Relaxed structures from a DFT study of SiHCl3 adsorbed on dried amorphous SiO2, with strained, exposed Si and 1.4 free OH per nm²

They can include metastable forms and reference structures, such as a clean host or a free molecule. Learned potentials proposed many of the starting structures, and made any amorphous part.

A slab (Cl3H9O58Si30), relaxed in r2SCAN+rVV10 with the first 34 atoms held:
100
Lattice="12.0481 0 0 -0.1842 12.0409 0 0 0 31" pbc="T T F"
H 6.495 8.504 5
H 1.397 2.37 5.221
H 5.891 4.253 5.189
H 11.44 11.547 5.236
O 0.269 11.591 5.618
O 0.771 2.226 5.933
O 8.161 3.645 6.092
H 10.633 4.226 6.212
Si 6.606 3.958 6.436
Si 6.571 8.685 6.449
Si 0.771 0.764 6.654
O 7.192 10.182 6.744
H 2.94 4.14 6.884
Si 9.444 3.98 7.027
O 5.941 2.668 7.147
O 7.549 7.546 7.092
O 5.076 8.57 7.086
O 2.237 0.405 7.21
O 6.488 5.182 7.481
O 9.145 0.083 7.704
O 11.695 0.874 7.784
O 9.067 5.368 7.81
O 3.884 10.753 7.875
O 9.703 2.679 7.951
Si 7.654 6.183 7.968
Si 7.948 10.878 8
Si 3.326 0.06 8.346
Si 10.2 1.178 8.301
Si 4.285 9.267 8.312
O 8.806 9.659 8.647
O 2.967 8.441 8.835
O 6.863 11.426 9.101
O 5.329 9.28 9.562
O 2.308 11.819 9.685
Si 2.977 4.297 8.354
O 3.076 5.889 8.519
Si 5.341 2.507 8.636
O 4.485 1.142 8.652
O 4.329 3.696 9.006
O 1.74 3.659 9.211
O 7.399 6.398 9.556
Si 2.864 7.042 9.602
O 6.583 2.66 9.661
O 10.478 1.077 9.868
O 1.403 6.796 10.265
Si 9.107 9.526 10.279
O 9.176 3.248 10.523
Si 7.746 2.512 10.749
O 4.091 7.128 10.668
O 10.522 10.169 10.732
Si 7.073 11.625 10.68
O 8.128 0.936 10.819
Si 1.365 3.327 10.766
O 9.015 7.995 10.786
Si 10.455 2.299 10.918
O 11.808 3.161 10.888
Si 7.739 7.007 11.019
Si 5.051 8.422 10.955
O 7.949 10.336 11.085
Si 2.031 0.298 11.161
O 2.094 1.938 11.218
O 6.451 7.864 11.517
O 0.315 11.917 11.498
O 5.799 11.944 11.643
O 1.761 4.634 11.69
Si 1.194 6.179 11.752
O 4.317 9.396 12.008
Si 11.34 10.762 12.01
O 7.273 2.939 12.205
O 8.065 5.896 12.156
O 10.197 1.604 12.335
O 11.73 6.144 12.338
O 2.825 11.645 12.257
O 0.228 9.557 12.56
O 1.945 7.31 12.678
Cl 4.758 4.753 12.91
Si 3.617 10.444 13.022
Si 9.344 0.521 13.241
O 10.273 11.337 13.151
Si 6.268 0.09 13.278
O 7.703 11.729 13.3
Si 1.208 8.585 13.416
Si 7.566 2.635 13.772
Si 8.266 5.694 13.773
Si 11.403 6.366 13.94
O 2.479 9.561 13.867
O 4.859 11.184 13.861
O 6.272 1.58 14.006
O 9.801 6.162 14.105
O 8.844 1.728 14.282
O 7.884 4.158 14.286
O 0.108 7.783 14.371
Cl 2.776 2.628 14.552
Si 3.672 4.447 14.597
O 7.321 6.702 14.61
H 2.676 5.503 14.758
H 11.726 4.391 14.934
O 0.103 5.247 14.852
H 6.54 6.323 15.021
Cl 4.967 4.516 16.182

A slab (Cl3H9O58Si30), relaxed in r2SCAN+rVV10 with the first 34 atoms held:
100
Lattice="12.0481 0 0 -0.1842 12.0409 0 0 0 31" pbc="T T F"
H 6.495 8.504 5
H 1.397 2.37 5.221
H 5.891 4.253 5.189
H 11.44 11.547 5.236
O 0.269 11.591 5.618
O 0.771 2.226 5.933
O 8.161 3.645 6.092
H 10.633 4.226 6.212
Si 6.606 3.958 6.436
Si 6.571 8.685 6.449
Si 0.771 0.764 6.654
O 7.192 10.182 6.744
H 2.94 4.14 6.884
Si 9.444 3.98 7.027
O 5.941 2.668 7.147
O 7.549 7.546 7.092
O 5.076 8.57 7.086
O 2.237 0.405 7.21
O 6.488 5.182 7.481
O 9.145 0.083 7.704
O 11.695 0.874 7.784
O 9.067 5.368 7.81
O 3.884 10.753 7.875
O 9.703 2.679 7.951
Si 7.654 6.183 7.968
Si 7.948 10.878 8
Si 3.326 0.06 8.346
Si 10.2 1.178 8.301
Si 4.285 9.267 8.312
O 8.806 9.659 8.647
O 2.967 8.441 8.835
O 6.863 11.426 9.101
O 5.329 9.28 9.562
O 2.308 11.819 9.685
Si 2.974 4.294 8.355
O 3.061 5.886 8.527
Si 5.339 2.507 8.634
O 4.485 1.142 8.651
O 4.331 3.698 9.004
O 1.738 3.639 9.199
O 6.59 2.647 9.648
O 7.39 6.406 9.551
Si 2.859 7.043 9.608
O 10.46 1.073 9.869
O 1.403 6.81 10.282
Si 9.113 9.528 10.277
O 9.167 3.245 10.545
O 4.097 7.122 10.667
O 10.528 10.165 10.728
Si 7.07 11.623 10.681
Si 7.73 2.519 10.761
Si 1.368 3.322 10.76
O 9.013 7.997 10.785
O 8.111 0.94 10.862
Si 10.454 2.295 10.921
O 11.809 3.153 10.878
Si 7.737 7.01 11.011
Si 5.047 8.421 10.955
O 7.958 10.341 11.084
Si 2.033 0.296 11.163
O 2.102 1.936 11.214
O 6.454 7.874 11.527
O 0.316 11.913 11.495
O 5.794 11.92 11.646
O 1.774 4.633 11.665
Si 1.201 6.171 11.764
O 4.306 9.388 12.008
Si 11.342 10.76 12.01
O 8.064 5.895 12.14
O 7.212 2.974 12.195
O 10.211 1.589 12.334
O 2.829 11.645 12.261
O 11.735 6.118 12.35
O 0.226 9.555 12.561
O 1.94 7.304 12.695
Si 3.608 10.436 13.026
O 10.26 11.327 13.143
Si 9.332 0.517 13.228
Si 6.264 0.071 13.28
O 7.698 11.704 13.321
Si 1.2 8.579 13.424
Si 7.532 2.645 13.755
Si 8.248 5.689 13.76
Si 11.398 6.358 13.948
O 2.47 9.56 13.872
O 4.865 11.154 13.864
O 6.26 1.566 13.989
O 9.787 6.155 14.102
O 8.82 1.742 14.243
Cl 0.71 2.078 14.33
Cl 3.585 3.776 14.288
O 7.849 4.167 14.279
H 7.22 7.562 14.425
O 0.083 7.786 14.371
O 7.215 6.617 14.587
H 11.762 4.369 14.872
O 0.088 5.255 14.884
Si 2.342 2.665 15.43
Cl 3.29 0.988 16.065
H 1.872 3.443 16.578

A slab (Cl3H9O58Si30), relaxed in r2SCAN+rVV10 with the first 34 atoms held:
100
Lattice="12.0481 0 0 -0.1842 12.0409 0 0 0 31" pbc="T T F"
H 6.495 8.504 5
H 1.397 2.37 5.221
H 5.891 4.253 5.189
H 11.44 11.547 5.236
O 0.269 11.591 5.618
O 0.771 2.226 5.933
O 8.161 3.645 6.092
H 10.633 4.226 6.212
Si 6.606 3.958 6.436
Si 6.571 8.685 6.449
Si 0.771 0.764 6.654
O 7.192 10.182 6.744
H 2.94 4.14 6.884
Si 9.444 3.98 7.027
O 5.941 2.668 7.147
O 7.549 7.546 7.092
O 5.076 8.57 7.086
O 2.237 0.405 7.21
O 6.488 5.182 7.481
O 9.145 0.083 7.704
O 11.695 0.874 7.784
O 9.067 5.368 7.81
O 3.884 10.753 7.875
O 9.703 2.679 7.951
Si 7.654 6.183 7.968
Si 7.948 10.878 8
Si 3.326 0.06 8.346
Si 10.2 1.178 8.301
Si 4.285 9.267 8.312
O 8.806 9.659 8.647
O 2.967 8.441 8.835
O 6.863 11.426 9.101
O 5.329 9.28 9.562
O 2.308 11.819 9.685
Si 2.976 4.296 8.355
O 3.069 5.888 8.524
Si 5.34 2.507 8.636
O 4.485 1.142 8.651
O 4.33 3.697 9.005
O 1.739 3.65 9.206
O 7.391 6.404 9.552
Si 2.863 7.042 9.605
O 6.586 2.653 9.656
O 10.468 1.073 9.869
O 1.404 6.807 10.274
Si 9.109 9.529 10.277
O 9.172 3.245 10.527
O 4.097 7.125 10.666
O 10.524 10.169 10.731
Si 7.07 11.625 10.681
O 8.119 0.937 10.842
Si 7.739 2.515 10.755
Si 1.364 3.325 10.763
O 9.014 7.998 10.784
Si 10.453 2.295 10.919
O 11.806 3.156 10.882
Si 7.74 7.008 11.012
Si 5.051 8.421 10.956
O 7.951 10.337 11.085
Si 2.03 0.298 11.161
O 2.093 1.937 11.216
O 6.455 7.87 11.528
O 0.314 11.917 11.5
O 5.793 11.933 11.642
O 1.756 4.635 11.678
Si 1.194 6.177 11.758
O 4.317 9.391 12.013
Si 11.338 10.763 12.012
O 8.071 5.898 12.144
O 7.256 2.96 12.202
O 10.2 1.599 12.336
O 11.727 6.14 12.341
O 2.825 11.641 12.254
O 0.224 9.558 12.562
O 1.94 7.306 12.689
Si 3.612 10.441 13.023
Cl 4.686 4.697 13.061
O 10.26 11.333 13.147
Si 9.332 0.522 13.235
Si 6.26 0.088 13.277
O 7.694 11.717 13.311
Si 1.202 8.583 13.42
Si 7.547 2.648 13.768
Si 8.256 5.692 13.765
Si 11.4 6.364 13.943
O 2.474 9.561 13.868
O 4.857 11.175 13.863
O 6.26 1.58 13.99
O 9.794 6.166 14.108
O 8.825 1.733 14.267
O 7.888 4.167 14.283
H 7.219 7.561 14.424
O 0.093 7.788 14.372
Cl 2.571 2.614 14.558
O 7.225 6.618 14.598
Si 3.697 4.297 14.79
H 11.765 4.383 14.926
O 0.109 5.257 14.859
H 2.833 5.428 15.136
Cl 5.043 3.982 16.28

A slab (Cl3H9O58Si30), relaxed in r2SCAN+rVV10 with the first 34 atoms held:
100
Lattice="12.0481 0 0 -0.1842 12.0409 0 0 0 31" pbc="T T F"
H 6.495 8.504 5
H 1.397 2.37 5.221
H 5.891 4.253 5.189
H 11.44 11.547 5.236
O 0.269 11.591 5.618
O 0.771 2.226 5.933
O 8.161 3.645 6.092
H 10.633 4.226 6.212
Si 6.606 3.958 6.436
Si 6.571 8.685 6.449
Si 0.771 0.764 6.654
O 7.192 10.182 6.744
H 2.94 4.14 6.884
Si 9.444 3.98 7.027
O 5.941 2.668 7.147
O 7.549 7.546 7.092
O 5.076 8.57 7.086
O 2.237 0.405 7.21
O 6.488 5.182 7.481
O 9.145 0.083 7.704
O 11.695 0.874 7.784
O 9.067 5.368 7.81
O 3.884 10.753 7.875
O 9.703 2.679 7.951
Si 7.654 6.183 7.968
Si 7.948 10.878 8
Si 3.326 0.06 8.346
Si 10.2 1.178 8.301
Si 4.285 9.267 8.312
O 8.806 9.659 8.647
O 2.967 8.441 8.835
O 6.863 11.426 9.101
O 5.329 9.28 9.562
O 2.308 11.819 9.685
Si 2.977 4.301 8.354
O 3.074 5.892 8.526
Si 5.339 2.507 8.634
O 4.485 1.141 8.652
O 4.33 3.696 9.005
O 1.738 3.659 9.204
O 6.59 2.65 9.65
O 7.393 6.407 9.552
Si 2.864 7.043 9.612
O 10.466 1.081 9.869
O 1.415 6.792 10.296
Si 9.111 9.53 10.277
O 9.171 3.25 10.541
O 4.099 7.128 10.673
O 10.525 10.173 10.725
Si 7.073 11.628 10.68
Si 7.736 2.522 10.758
Si 1.37 3.33 10.762
O 9.016 8 10.786
O 8.118 0.943 10.852
Si 10.458 2.303 10.92
O 11.812 3.163 10.881
Si 7.74 7.011 11.013
Si 5.053 8.425 10.958
O 7.956 10.343 11.086
Si 2.026 0.299 11.156
O 2.105 1.938 11.201
O 6.459 7.878 11.525
O 0.308 11.929 11.486
O 5.798 11.935 11.646
O 1.795 4.622 11.691
Si 1.218 6.164 11.786
O 4.317 9.399 12.01
Si 11.342 10.769 12.004
O 8.069 5.898 12.142
O 7.222 2.971 12.196
O 10.212 1.599 12.334
O 2.82 11.647 12.256
O 11.754 6.101 12.374
O 0.243 9.572 12.541
O 1.946 7.313 12.705
Si 3.61 10.444 13.024
O 10.263 11.333 13.141
Si 9.338 0.525 13.231
Si 6.268 0.085 13.28
O 7.7 11.718 13.32
H 3.624 1.958 13.43
Si 1.201 8.593 13.42
Si 7.546 2.656 13.758
Si 8.259 5.7 13.764
O 2.473 9.572 13.871
O 4.857 11.182 13.861
O 6.265 1.582 13.995
Si 11.407 6.374 13.967
O 9.794 6.173 14.102
O 8.827 1.748 14.249
Cl 0.924 2.175 14.35
O 7.857 4.177 14.277
O 0.069 7.824 14.359
H 7.301 7.578 14.516
Si 2.949 2.411 14.642
O 7.224 6.625 14.592
H 11.931 4.401 14.917
O 0.114 5.333 14.943
Cl 3.396 4.35 14.991
Cl 3.467 1.265 16.231

A slab (Cl3H9O58Si30), relaxed in r2SCAN+rVV10 with the first 34 atoms held:
100
Lattice="12.0481 0 0 -0.1842 12.0409 0 0 0 31" pbc="T T F"
H 6.495 8.504 5
H 1.397 2.37 5.221
H 5.891 4.253 5.189
H 11.44 11.547 5.236
O 0.269 11.591 5.618
O 0.771 2.226 5.933
O 8.161 3.645 6.092
H 10.633 4.226 6.212
Si 6.606 3.958 6.436
Si 6.571 8.685 6.449
Si 0.771 0.764 6.654
O 7.192 10.182 6.744
H 2.94 4.14 6.884
Si 9.444 3.98 7.027
O 5.941 2.668 7.147
O 7.549 7.546 7.092
O 5.076 8.57 7.086
O 2.237 0.405 7.21
O 6.488 5.182 7.481
O 9.145 0.083 7.704
O 11.695 0.874 7.784
O 9.067 5.368 7.81
O 3.884 10.753 7.875
O 9.703 2.679 7.951
Si 7.654 6.183 7.968
Si 7.948 10.878 8
Si 3.326 0.06 8.346
Si 10.2 1.178 8.301
Si 4.285 9.267 8.312
O 8.806 9.659 8.647
O 2.967 8.441 8.835
O 6.863 11.426 9.101
O 5.329 9.28 9.562
O 2.308 11.819 9.685
Si 2.921 4.278 8.376
Si 5.336 2.524 8.636
O 3.01 5.87 8.572
O 4.499 1.139 8.662
O 4.285 3.679 9.006
O 1.684 3.617 9.24
O 7.395 6.449 9.539
O 6.606 2.772 9.62
Si 2.86 7.051 9.638
O 10.439 1.029 9.888
Si 9.227 9.548 10.221
O 1.434 6.824 10.374
O 10.755 10.025 10.425
Si 7.742 2.603 10.742
O 9.245 3.22 10.663
O 4.117 7.141 10.678
Si 7.158 11.658 10.666
O 8.065 1.034 10.792
Si 1.348 3.267 10.812
O 9.05 8.045 10.773
Si 7.756 7.09 10.976
Si 5.059 8.447 10.958
Si 10.429 2.143 11.062
O 11.821 2.968 11.058
O 8.194 10.487 11.069
Si 2.088 0.292 11.17
O 2.166 1.922 11.248
O 6.486 7.953 11.506
O 0.373 11.879 11.458
O 1.755 4.583 11.707
O 5.911 11.853 11.688
Si 1.228 6.131 11.834
Si 11.528 10.555 11.751
O 4.344 9.404 12.034
O 7.189 3.123 12.145
O 8.069 5.978 12.096
O 0.517 9.404 12.218
O 2.89 11.66 12.268
O 11.751 6.118 12.393
O 10.096 1.408 12.484
O 2.024 7.18 12.819
O 10.361 10.897 12.832
Si 3.67 10.466 13.049
Si 6.347 0.119 13.301
Si 9.62 0.097 13.375
Si 1.295 8.551 13.363
O 7.79 11.841 13.457
Si 7.293 2.956 13.733
Si 8.168 5.93 13.722
O 6.232 1.669 13.906
O 2.52 9.567 13.871
O 4.92 11.214 13.886
Si 11.362 6.461 13.96
O 9.749 6.181 14.097
O 7.367 4.541 14.181
O 0.036 7.938 14.261
H 6.46 7.144 14.482
O 7.418 7.156 14.462
O 8.598 2.426 14.583
H 10.039 0.254 14.758
O 0.074 5.489 15.004
H 11.737 4.634 15.217
Cl 11.282 2.447 15.881
Si 9.251 2.513 16.052
Cl 8.794 4.24 17.003
Cl 8.605 0.968 17.182

A slab (Cl3H9O58Si30), relaxed in r2SCAN+rVV10 with the first 34 atoms held:
100
Lattice="12.0481 0 0 -0.1842 12.0409 0 0 0 31" pbc="T T F"
H 6.495 8.504 5
H 1.397 2.37 5.221
H 5.891 4.253 5.189
H 11.44 11.547 5.236
O 0.269 11.591 5.618
O 0.771 2.226 5.933
O 8.161 3.645 6.092
H 10.633 4.226 6.212
Si 6.606 3.958 6.436
Si 6.571 8.685 6.449
Si 0.771 0.764 6.654
O 7.192 10.182 6.744
H 2.94 4.14 6.884
Si 9.444 3.98 7.027
O 5.941 2.668 7.147
O 7.549 7.546 7.092
O 5.076 8.57 7.086
O 2.237 0.405 7.21
O 6.488 5.182 7.481
O 9.145 0.083 7.704
O 11.695 0.874 7.784
O 9.067 5.368 7.81
O 3.884 10.753 7.875
O 9.703 2.679 7.951
Si 7.654 6.183 7.968
Si 7.948 10.878 8
Si 3.326 0.06 8.346
Si 10.2 1.178 8.301
Si 4.285 9.267 8.312
O 8.806 9.659 8.647
O 2.967 8.441 8.835
O 6.863 11.426 9.101
O 5.329 9.28 9.562
O 2.308 11.819 9.685
Si 3.037 4.289 8.376
O 4.466 1.146 8.64
Si 5.366 2.466 8.626
O 3.023 5.876 8.606
O 4.426 3.711 9.019
O 1.825 3.587 9.204
O 6.703 2.347 9.538
O 7.318 6.42 9.528
Si 2.821 7.064 9.658
O 10.399 1.074 9.881
Si 9.125 9.452 10.265
O 1.379 6.899 10.389
O 9.114 3.207 10.604
O 11.78 3.241 10.707
O 4.064 7.133 10.706
O 10.575 10.019 10.684
Si 7.069 11.547 10.7
Si 7.699 2.461 10.774
Si 1.356 3.354 10.75
O 8.965 7.925 10.777
Si 10.481 2.329 10.907
Si 5.013 8.44 10.949
Si 7.637 7.003 11.001
O 7.993 10.299 11.076
Si 1.998 0.292 11.155
O 8.172 0.865 11.17
O 1.972 1.929 11.245
O 6.418 7.932 11.525
O 0.328 11.774 11.488
O 1.774 4.671 11.646
O 5.765 11.842 11.6
Si 1.099 6.18 11.832
O 4.237 9.438 11.921
O 6.884 3.013 12.009
Si 11.266 10.7 12.004
O 7.785 5.815 12.078
O 2.869 11.746 12.233
O 11.617 5.873 12.296
O 10.377 1.667 12.356
O 0.02 9.524 12.8
Si 9.138 0.593 12.919
O 1.637 7.297 12.901
O 10.05 11.369 12.889
Si 3.603 10.493 12.956
Si 6.014 12.031 13.258
O 7.601 11.669 13.39
H 11.264 2.84 13.459
Si 7.139 2.647 13.583
Si 11.148 5.068 13.643
Si 8.006 5.424 13.643
Si 1.188 8.715 13.621
O 11.799 3.602 13.741
O 9.553 4.992 13.745
O 8.559 1.9 13.817
O 2.497 9.674 13.8
O 5.99 1.509 13.853
O 4.839 11.086 13.86
O 7.144 4.136 14.218
O 7.632 6.74 14.492
O 11.709 5.929 14.915
H 0.686 8.436 14.962
H 7.838 6.783 15.428
Si 11.388 6.096 16.474
Cl 10.13 7.678 16.736
Cl 10.471 4.439 17.199
Cl 1.052 6.442 17.483
